Relaxed crystal structures

NbOsB (P-62m), relaxed in r2SCAN:
{"group": "P-62m", "cell": {"a": 6.33, "c": 3.223}, "sites": [["Nb", "3g", 0.5879, 0, 0.5], ["Os", "3f", 0.2458, 0, 0], ["B", "2c", "1/3", "2/3", 0], ["B", "1b", 0, 0, 0.5]]}

NbIrB (Pnma), relaxed in r2SCAN:
{"group": "Pnma", "cell": {"a": 6.069, "b": 3.564, "c": 6.966}, "sites": [["Nb", "4c", 0.0215, 0.25, 0.6772], ["Ir", "4c", 0.1538, 0.25, 0.0619], ["B", "4c", 0.2741, 0.25, 0.3733]]}

NbOsB2 (Amm2), relaxed in r2SCAN:
{"group": "Amm2", "cell": {"a": 3.002, "b": 3.442, "c": 8.196}, "sites": [["Nb", "2a", 0, 0, 0.156], ["Os", "2b", 0.5, 0, 0.87], ["B", "2a", 0, 0, 0.4486], ["B", "2b", 0.5, 0, 0.5676]]}
